Relaxed point defects in MgHf2N3 (Immm)

Each is one defect in a periodic cell, named by the atoms that it adds and removes. Nearby atoms may have rearranged, and its site needn't be the most stable one. Unless it was free, the lattice is the bulk crystal's, which may come from another functional.

One interstitial H atom (HHf16Mg8N24), relaxed in r2SCAN with the lattice free:
49
Lattice="12.7032 0 0 -19.0548 0.0042 -4.458 -19.0548 9.5715 -0.0091" pbc="T T T"
Hf -25.414 3.231 -4.46
N -20.658 4.772 -4.451
N -17.467 4.772 -4.451
Hf -25.414 6.391 -4.435
H -25.414 7.94 -3.359
N -9.519 0.002 -2.257
N -3.2 0.002 -2.257
N -22.25 6.415 -2.252
N -15.875 6.415 -2.252
Hf -23.872 8.004 -2.279
Hf -20.661 7.999 -2.254
Hf -17.464 7.999 -2.254
Hf -14.253 8.004 -2.279
N -19.063 9.57 -2.25
N -6.359 0.093 -2.168
Hf -11.121 1.564 -2.242
Hf -7.944 1.571 -2.235
Hf -4.775 1.571 -2.235
Hf -1.597 1.564 -2.242
N -12.711 3.153 -2.236
N -9.542 3.174 -2.24
N -6.359 3.187 -2.231
N -3.177 3.174 -2.24
Mg -17.486 4.794 -2.237
Mg -14.294 4.775 -2.238
Mg -11.128 4.775 -2.238
Mg -7.936 4.794 -2.237
N -12.711 6.234 -2.156
N -19.063 6.418 -2.235
N -8.059 7.968 -0.103
N -4.66 7.968 -0.103
Mg -0.008 0.022 -0.029
N -1.596 1.61 -0.013
N 1.58 1.61 -0.013
N 4.751 1.624 -0.006
N 7.936 1.624 -0.006
Hf -3.178 3.219 -0.011
Hf -0.008 3.209 -0.006
Hf 3.162 3.219 -0.011
N -7.947 4.791 -0.019
N -4.772 4.791 -0.019
Hf -12.711 6.331 -0.041
Hf -9.542 6.346 -0.03
Hf -3.176 6.346 -0.03
N -14.29 7.949 -0.033
N -11.132 7.949 -0.033
Mg -15.87 9.565 -0.034
Mg -12.711 9.567 -0.013
Mg -9.552 9.565 -0.034
